Relaxed structures: amorphous In57Ge25Sn18 oxide

A learned potential made each cell by melting and quenching, and DFT then relaxed it at 0 K.

A cell of the glass, with its volume free (Ge9In22O65Sn7), relaxed in r2SCAN+rVV10:
103
Lattice="11.0423 0 0 0 11.0423 0 0 0 11.0423" pbc="T T T"
O 5.32 4.462 0.321
In 10.098 6.38 0.382
In 1.916 7.778 0.485
O 4.059 7.93 0.723
O 1.174 5.83 0.775
O 1.727 9.938 0.903
In 6.511 5.962 1.315
O 8.368 7.161 1.343
In 3.585 10.865 1.262
In 5.687 2.694 1.383
O 1.701 2.994 1.489
O 10.217 9.529 1.492
O 8.557 1.648 1.683
Ge 8.822 3.43 1.755
O 9.946 4.776 1.759
Ge 1.842 4.712 1.922
O 5.213 0.795 1.96
O 7.274 9.619 1.971
O 7.221 4.117 2.076
O 3.508 4.915 2.464
Ge 4.164 7.749 2.468
Sn 0.579 10.44 2.56
O 2.431 7.428 2.678
Sn 8.899 8.58 2.744
O 10.897 1.23 2.983
O 5.522 6.794 2.955
O 4.248 9.443 2.998
O 2.394 0.399 3.121
O 5.217 3.192 3.442
O 10.393 7.257 3.385
In 6.083 10.63 3.444
O 0.972 4.582 3.47
In 1.517 2.272 3.574
O 9.069 3.235 3.677
Sn 9.115 1.15 3.938
In 9.96 5.234 3.864
O 9.648 10.198 3.871
O 7.193 1.181 4.138
Ge 4.07 4.396 4.12
O 1.096 9.392 4.179
In 1.273 7.271 4.43
In 6.951 3.615 4.505
O 7.909 5.608 4.472
O 7.848 8.47 4.452
O 2.896 3.205 4.832
In 3.055 10.086 4.858
O 2.808 5.661 5.04
Ge 7.337 7.057 5.311
O 5.026 10.541 5.305
O 0.428 2.982 5.407
O 5.254 4.957 5.356
Ge 1.565 4.369 5.591
O 0.211 5.726 5.57
In 10.72 10.016 5.729
O 9.72 0.779 5.895
O 5.843 7.729 5.938
O 2.646 8.093 5.867
O 7.801 2.907 6.223
O 1.597 10.994 6.215
In 4.195 6.608 6.414
O 8.178 6.865 6.898
O 10.953 8.357 6.851
In 10.314 2.374 7.035
In 5.723 9.735 7.067
O 2.096 4.296 7.297
In 10.156 6.446 7.268
O 9.894 4.342 7.599
O 4.045 8.713 7.834
Ge 1.916 0.393 7.899
Sn 6.952 2.462 7.892
In 1.824 8.264 7.93
O 3.633 0.365 8.027
O 6.399 0.483 8.072
O 0.984 1.809 8.358
O 4.984 6.157 8.41
O 0.822 6.371 8.433
O 5.044 2.72 8.509
O 8.866 2.153 8.735
In 7.152 6.517 8.711
O 6.597 8.651 8.723
O 7.342 4.324 8.769
Ge 1.292 4.74 8.809
O 1.186 10.092 8.835
Ge 9.153 4.138 9.268
Sn 4.907 0.868 9.502
In 4.545 4.437 9.499
O 9.109 5.974 9.586
O 2.767 7.464 9.653
Sn 4.655 8.08 9.656
O 11.038 3.965 9.804
O 2.539 4.149 9.913
O 8.671 10.399 10.231
In 1.368 2.304 10.546
O 0.053 7.961 10.535
In 10.803 9.993 10.485
O 5.023 10.05 10.507
O 6.561 1.615 10.602
Sn 8.659 1.316 10.681
O 6.315 7.195 10.653
O 3.346 1.338 10.76
O 10.738 1.025 10.853
O 8.757 3.397 10.923
In 7.074 9.289 10.939

A cell of the glass, with its volume free (Ge9In20O62Sn7), relaxed in r2SCAN+rVV10:
98
Lattice="10.8784 0 0 0 10.8784 0 0 0 10.8784" pbc="T T T"
O 9.86 6.292 0.147
O 6.389 10.702 0.291
O 10.676 9.046 0.437
Ge 8.143 6.548 0.459
O 1.431 1.093 0.743
O 7.475 5.012 0.81
O 4.301 5.325 0.902
Ge 3.63 6.979 0.894
O 1.975 7.559 1.042
O 9.277 0.142 1.072
O 10.188 2.996 1.403
Sn 4.81 10.276 1.4
Sn 8.573 1.949 1.5
O 4.79 8.257 1.529
O 7.916 7.894 1.579
O 1.039 5.073 1.8
Sn 9.46 9.11 2.007
O 5.395 3.421 2.084
O 3.772 0.907 2.261
Ge 1.936 0.957 2.422
Ge 4.598 4.916 2.739
O 3.594 6.518 2.881
O 6.058 5.929 3.149
In 1.368 6.703 3.068
O 7.619 1.743 3.162
In 0.129 3.821 3.157
O 10.331 7.691 3.193
O 5.702 9.918 3.193
O 1.695 2.432 3.327
O 1.398 10.432 3.287
Sn 5.423 7.828 3.43
In 4.792 2.157 3.66
O 8.947 9.934 3.728
O 9.12 4.198 3.94
O 3.93 4.033 4.165
In 7.902 5.859 4.336
In 7.192 0.019 4.353
O 7.157 7.863 4.541
O 1.898 7.92 4.632
O 1.089 4.888 4.711
In 9.701 8.529 5.089
O 3.527 1.114 5.155
O 6.138 1.902 5.205
In 8.103 2.813 5.172
O 4.489 7.973 5.199
In 1.851 10.572 5.337
In 2.367 3.117 5.475
O 6.983 4.52 5.592
O 8.648 0.841 5.758
O 9.325 6.605 5.847
O 0.985 1.501 5.914
Ge 2.877 7.402 6.006
O 6.25 10.425 6.244
In 6.148 8.364 6.399
O 0.138 9.581 6.366
In 10.843 5.235 6.47
In 4.889 1.236 6.8
O 9.409 3.214 6.883
O 3.703 6.108 6.936
O 8.269 8.9 6.923
O 2.674 9.053 6.887
O 1.236 6.927 6.986
O 4.069 3.266 7.119
In 5.652 4.618 7.099
O 1.318 3.837 7.288
Sn 8.064 10.829 7.41
O 6.533 6.56 7.482
Ge 0.823 8.538 7.64
In 0.12 1.924 7.709
In 8.568 7.098 7.984
O 9.614 5.392 8.316
O 3.777 0.532 8.365
O 6.613 0.947 8.409
O 5.439 8.634 8.372
Ge 8.843 3.817 8.491
In 2.822 4.757 8.477
O 9.514 0.436 8.636
O 7.122 3.838 8.65
O 10.281 8.062 8.698
In 3.602 9.399 8.92
O 1.228 0.747 9.038
Ge 5.583 6.974 9.099
O 4.975 5.23 9.155
O 1.628 8.815 9.234
O 10.074 3.031 9.509
O 1.41 5.765 9.726
O 7.264 7.136 9.853
Sn 2.88 1.412 10.012
O 2.327 3.315 10.018
Ge 6.3 1.201 10.1
O 4.093 7.475 10.083
O 4.85 2.194 10.305
In 10.717 0.049 10.38
Sn 0.558 7.431 10.381
O 7.416 2.362 10.842
In 5.839 4.064 10.844
In 0.485 4.181 10.828
O 3.522 10.44 10.786
